Relaxed surfaces of PtCu6O8 (P2/m)

Miller indices refer to the conventional cell with roughly a = 6.0 Å, b = 2.8 Å, c = 11.3 Å, beta = 74.2°. A slab's termination, or an adsorbate's site, needn't be the most stable one. Unless it was free, the lattice is the bulk crystal's, which may come from another functional.

A (102) slab (12 Cu, 16 O and 2 Pt atoms, net moment 0.5 μB), relaxed in r2SCAN with the first 11 atoms held:
30
Lattice="2.8058 0 0 0 13.8011 0 0 0 23.6438" pbc="T T F"
O 0 8.953 10.138
Cu 1.403 2.099 10.387
O 0 3.264 10.988
O 0 11.56 11.103
O 0 5.68 11.845
Cu 0 9.827 11.799
Cu 1.403 6.901 12.317
Cu 0 3.974 12.835
O 0 8.122 12.789
O 0 2.241 13.531
O 0 10.537 13.646
O 0 1.79 7.246
Cu 1.403 2.938 7.728
Cu 0 0.242 8.22
O 0 4.104 8.153
O 0 12.304 8.765
O 0 6.755 9.058
Cu 1.403 7.85 9.619
O 0 0.993 9.943
Pt 0 4.981 9.932
Cu 1.403 11.928 9.937
O 0 4.872 14.507
Cu 1.403 11.346 14.642
Cu 1.403 2.038 14.725
Pt 0 8.733 14.707
Cu 1.403 5.941 15.103
O 0 7.057 15.693
O 0 11.975 15.687
O 0 1.724 15.902
Cu 0 13.737 15.86

A (102) slab (12 Cu, 16 O and 2 Pt atoms, net moment 0.6 μB), relaxed in r2SCAN with the first 16 atoms held:
30
Lattice="2.8058 0 0 0 13.8011 0 0 0 23.6438" pbc="T T F"
O 0 1.79 5.996
Cu 1.403 2.938 6.478
O 0 4.104 6.903
Cu 0 0.242 6.97
O 0 12.304 7.515
O 0 6.755 7.808
Cu 1.403 7.85 8.369
O 0 0.993 8.693
Pt 0 4.981 8.682
Cu 1.403 11.928 8.687
O 0 8.953 8.888
Cu 1.403 2.099 9.137
O 0 3.264 9.738
O 0 11.56 9.853
Cu 0 9.827 10.549
O 0 5.68 10.595
Cu 1.403 6.903 11.027
O 0 8.122 11.45
Cu 0 4.011 11.581
O 0 2.313 12.322
O 0 10.387 12.483
O 0 4.858 13.279
Cu 1.403 11.255 13.427
Cu 1.403 2.07 13.506
Pt 0 8.598 13.493
Cu 1.403 5.889 13.914
O 0 11.962 14.414
O 0 6.966 14.541
Cu 0 13.722 14.59
O 0 1.707 14.669

A (102) slab (12 Cu, 16 O and 2 Pt atoms, net moment 0.5 μB), relaxed in r2SCAN with the first 16 atoms held:
30
Lattice="2.8058 0 0 0 13.8011 0 0 0 23.6438" pbc="T T F"
O 0 1.724 6.491
Cu 0 13.737 6.534
O 0 7.057 6.701
O 0 11.975 6.707
Cu 1.403 5.941 7.291
Cu 1.403 2.038 7.669
Pt 0 8.733 7.686
Cu 1.403 11.346 7.752
O 0 4.872 7.887
O 0 10.537 8.748
O 0 2.241 8.863
Cu 0 3.974 9.559
O 0 8.122 9.605
Cu 1.403 6.901 10.077
O 0 5.68 10.549
Cu 0 9.827 10.595
O 0 3.231 11.378
O 0 11.511 11.368
Cu 1.403 2.003 11.788
O 0 0.892 12.257
O 0 8.904 12.25
Pt 0 4.953 12.447
Cu 1.403 11.869 12.518
Cu 1.403 7.809 12.772
O 0 6.718 13.333
O 0 12.268 13.673
Cu 0 0.243 14.043
O 0 4.097 14.222
Cu 1.403 2.926 14.592
O 0 1.776 15.023

A (102) slab with H2O added as an adsorbate (36 Cu, 2 H, 49 O and 6 Pt atoms, net moment 2.4 μB), relaxed in r2SCAN with the first 48 atoms held:
93
Lattice="8.4174 0 0 0 13.8011 0 0 0 23.6438" pbc="T T F"
O 0 1.79 5.996
O 2.806 1.79 5.996
O 5.612 1.79 5.996
Cu 1.403 2.938 6.478
Cu 4.209 2.938 6.478
Cu 7.014 2.938 6.478
O 0 4.104 6.903
O 2.806 4.104 6.903
O 5.612 4.104 6.903
Cu 0 0.242 6.97
Cu 2.806 0.242 6.97
Cu 5.612 0.242 6.97
O 0 12.304 7.515
O 2.806 12.304 7.515
O 5.612 12.304 7.515
O 0 6.755 7.808
O 2.806 6.755 7.808
O 5.612 6.755 7.808
Cu 1.403 7.85 8.369
Cu 4.209 7.85 8.369
Cu 7.014 7.85 8.369
O 0 0.993 8.693
O 2.806 0.993 8.693
O 5.612 0.993 8.693
Pt 0 4.981 8.682
Pt 2.806 4.981 8.682
Pt 5.612 4.981 8.682
Cu 1.403 11.928 8.687
Cu 4.209 11.928 8.687
Cu 7.014 11.928 8.687
O 0 8.953 8.888
O 2.806 8.953 8.888
O 5.612 8.953 8.888
Cu 1.403 2.099 9.137
Cu 4.209 2.099 9.137
Cu 7.014 2.099 9.137
O 0 3.264 9.738
O 2.806 3.264 9.738
O 5.612 3.264 9.738
O 0 11.56 9.853
O 2.806 11.56 9.853
O 5.612 11.56 9.853
Cu 0 9.827 10.549
Cu 2.806 9.827 10.549
Cu 5.612 9.827 10.549
O 0 5.68 10.595
O 2.806 5.68 10.595
O 5.612 5.68 10.595
Cu 4.209 6.912 11.021
Cu 1.403 6.895 11.069
Cu 7.015 6.894 11.07
O 2.801 8.127 11.431
O 5.617 8.128 11.448
Cu 2.804 4.017 11.582
Cu 5.604 4.018 11.583
Cu 8.415 4.005 11.579
O 8.416 8.1 11.595
O 2.798 2.324 12.332
O 5.606 2.325 12.334
O 8.41 2.308 12.327
O 8.409 10.472 12.432
O 2.83 10.429 12.456
O 5.577 10.427 12.46
O 2.802 4.87 13.278
O 5.599 4.877 13.276
O 8.413 4.871 13.261
Cu 1.411 11.332 13.383
Cu 4.203 11.294 13.406
Cu 6.995 11.331 13.392
Cu 1.393 2.072 13.515
Cu 4.202 2.093 13.518
Cu 7.01 2.072 13.515
Pt 5.568 8.643 13.483
Pt 2.83 8.653 13.492
Pt 8.408 8.715 13.481
Cu 1.401 5.919 13.866
Cu 4.199 5.916 13.902
Cu 7.005 5.92 13.874
O 2.826 11.99 14.41
O 5.576 11.992 14.411
O 0.001 6.995 14.46
O 2.794 6.997 14.523
O 5.599 6.999 14.52
O 0 11.922 14.516
Cu 2.831 13.75 14.599
Cu 5.572 13.751 14.6
O 2.797 1.735 14.684
O 5.607 1.736 14.685
O 8.411 1.692 14.677
Cu 8.414 13.706 14.66
H 0.027 10.54 15.317
O 8.335 9.534 15.41
H 0.633 9.172 15.95

A (102) slab with NH3 added as an adsorbate (36 Cu, 3 H, 1 N, 48 O and 6 Pt atoms, net moment 2.5 μB), relaxed in r2SCAN with the first 48 atoms held:
94
Lattice="8.4174 0 0 0 13.8011 0 0 0 23.6438" pbc="T T F"
O 0 1.79 5.996
O 2.806 1.79 5.996
O 5.612 1.79 5.996
Cu 1.403 2.938 6.478
Cu 4.209 2.938 6.478
Cu 7.014 2.938 6.478
O 0 4.104 6.903
O 2.806 4.104 6.903
O 5.612 4.104 6.903
Cu 0 0.242 6.97
Cu 2.806 0.242 6.97
Cu 5.612 0.242 6.97
O 0 12.304 7.515
O 2.806 12.304 7.515
O 5.612 12.304 7.515
O 0 6.755 7.808
O 2.806 6.755 7.808
O 5.612 6.755 7.808
Cu 1.403 7.85 8.369
Cu 4.209 7.85 8.369
Cu 7.014 7.85 8.369
O 0 0.993 8.693
O 2.806 0.993 8.693
O 5.612 0.993 8.693
Pt 0 4.981 8.682
Pt 2.806 4.981 8.682
Pt 5.612 4.981 8.682
Cu 1.403 11.928 8.687
Cu 4.209 11.928 8.687
Cu 7.014 11.928 8.687
O 0 8.953 8.888
O 2.806 8.953 8.888
O 5.612 8.953 8.888
Cu 1.403 2.099 9.137
Cu 4.209 2.099 9.137
Cu 7.014 2.099 9.137
O 0 3.264 9.738
O 2.806 3.264 9.738
O 5.612 3.264 9.738
O 0 11.56 9.853
O 2.806 11.56 9.853
O 5.612 11.56 9.853
Cu 0 9.827 10.549
Cu 2.806 9.827 10.549
Cu 5.612 9.827 10.549
O 0 5.68 10.595
O 2.806 5.68 10.595
O 5.612 5.68 10.595
Cu 4.209 6.912 11.023
Cu 1.401 6.9 11.065
Cu 7.017 6.9 11.065
O 2.802 8.129 11.436
O 5.616 8.129 11.436
Cu 0 4.006 11.574
Cu 2.811 4.017 11.58
Cu 5.606 4.017 11.58
O 0 8.107 11.579
O 0 2.315 12.328
O 2.806 2.325 12.332
O 5.612 2.325 12.332
O 0 10.466 12.443
O 2.828 10.428 12.463
O 5.589 10.428 12.463
O 0 4.867 13.255
O 2.816 4.872 13.276
O 5.601 4.872 13.276
Cu 1.415 11.346 13.372
Cu 4.209 11.304 13.408
Cu 7.003 11.346 13.372
Cu 1.402 2.101 13.52
Cu 4.209 2.105 13.521
Cu 7.015 2.101 13.52
Pt 2.84 8.65 13.493
Pt 5.577 8.65 13.493
Pt 0 8.709 13.502
Cu 1.41 5.913 13.868
Cu 4.209 5.917 13.904
Cu 7.007 5.913 13.868
O 0 12.009 14.429
O 2.82 12.012 14.401
O 5.598 12.012 14.401
O 0 6.973 14.466
O 2.806 6.997 14.53
O 5.611 6.997 14.53
Cu 0 13.775 14.619
Cu 2.822 13.773 14.597
Cu 5.595 13.773 14.597
O 0 1.758 14.693
O 2.805 1.759 14.691
O 5.613 1.759 14.691
N 0 9.414 15.447
H 0 10.446 15.465
H 0.821 9.054 15.925
H 7.597 9.054 15.925
